Relaxed crystal structures

CaCuO2 (P4/mmm), relaxed in r2SCAN+U+rVV10:
{"group": "P4/mmm", "cell": {"a": 3.838, "c": 3.134}, "sites": [["Cu", "1a", 0, 0, 0], ["Ca", "1d", 0.5, 0.5, 0.5], ["O", "2f", 0, 0.5, 0]]}

CaCuO2 (Cmcm), relaxed in r2SCAN+U+rVV10:
{"group": "Cmcm", "cell": {"a": 3.266, "b": 15.833, "c": 3.815}, "sites": [["Ca", "4c", 0, 0.3277, 0.25], ["Cu", "4c", 0, 0.0624, 0.25], ["O", "4c", 0, 0.1834, 0.25], ["O", "4c", 0, 0.9405, 0.25]]}

Ca2CuO3 (Immm), relaxed in r2SCAN+U+rVV10:
{"group": "Immm", "cell": {"a": 3.223, "b": 3.766, "c": 12.155}, "sites": [["Cu", "2a", 0, 0, 0], ["O", "2d", 0.5, 0, 0.5], ["Ca", "4i", 0, 0, 0.3501], ["O", "4i", 0, 0, 0.1609]]}

YCuO3 (Pnma), relaxed in r2SCAN+U+rVV10:
{"group": "Pbnm", "cell": {"a": 5.174, "b": 6.205, "c": 6.955}, "sites": [["Y", "4c", 0.9747, 0.104, 0.25], ["Cu", "4b", 0.5, 0, 0], ["O", "4c", 0.1207, 0.4549, 0.25], ["O", "8d", 0.7062, 0.3443, 0.0499]]}

DyCuO3 (Pnma), relaxed in r2SCAN+U+rVV10:
{"group": "Pnma", "cell": {"a": 5.523, "b": 7.431, "c": 5.178}, "sites": [["Dy", "4c", 0.0744, 0.25, 0.4802], ["Cu", "4a", 0, 0, 0], ["O", "4c", 0.4706, 0.25, 0.6016], ["O", "8d", 0.198, 0.5515, 0.6929]]}

TmCuO3 (Pnma), relaxed in r2SCAN+U+rVV10:
{"group": "Pnma", "cell": {"a": 5.506, "b": 7.354, "c": 5.112}, "sites": [["Tm", "4c", 0.0795, 0.25, 0.4776], ["Cu", "4a", 0, 0, 0], ["O", "4c", 0.4636, 0.25, 0.6125], ["O", "8d", 0.1948, 0.5559, 0.6883]]}

CuScO3 (Pnma), relaxed in r2SCAN+U+rVV10:
{"group": "Pnma", "cell": {"a": 5.341, "b": 7.305, "c": 4.977}, "sites": [["Cu", "4a", 0, 0, 0], ["Sc", "4c", 0.0798, 0.25, 0.4713], ["O", "4c", 0.4447, 0.25, 0.6369], ["O", "8d", 0.1919, 0.5685, 0.6856]]}

LuCuO3 (Pnma), relaxed in r2SCAN+U+rVV10:
{"group": "Pnma", "cell": {"a": 5.501, "b": 7.365, "c": 5.115}, "sites": [["Lu", "4c", 0.0787, 0.25, 0.4776], ["Cu", "4a", 0, 0, 0], ["O", "4c", 0.4618, 0.25, 0.615], ["O", "8d", 0.1945, 0.557, 0.6881]]}

LuCuO3 (Pbcm), relaxed in r2SCAN+U+rVV10:
{"group": "Pbcm", "cell": {"a": 3.646, "b": 12.012, "c": 5.221}, "sites": [["Lu", "4d", 0.2436, 0.0813, 0.25], ["Cu", "4d", 0.4213, 0.8264, 0.25], ["O", "4c", 0.3255, 0.25, 0], ["O", "8e", 0.2444, 0.5803, 0.5088]]}

LuCuO3 (P63cm), relaxed in r2SCAN+U+rVV10:
{"group": "P6_3cm", "cell": {"a": 6.053, "c": 10.941}, "sites": [["Lu", "2a", 0, 0, 0.274], ["Lu", "4b", "1/3", "2/3", 0.2306], ["Cu", "6c", 0.333, 0, -0.001], ["O", "6c", 0.3086, 0, 0.1638], ["O", "6c", 0.6429, 0, 0.3338], ["O", "2a", 0, 0, 0.478], ["O", "4b", "1/3", "2/3", 0.0169]]}

LuCuO3 (P-1), relaxed in r2SCAN+U+rVV10:
{"group": "P-1", "cell": {"a": 6.923, "b": 3.468, "c": 5.844, "alpha": 74.28, "beta": 90.6, "gamma": 61.62}, "sites": [["Cu", "1a", 0, 0, 0], ["Cu", "1d", 0.5, 0, 0], ["Lu", "2i", 0.2428, 0.0213, 0.4549], ["O", "2i", 0.2129, 0.1769, 0.0522], ["O", "2i", 0.0284, 0.7885, 0.3252], ["O", "2i", 0.5808, 0.7489, 0.3317]]}
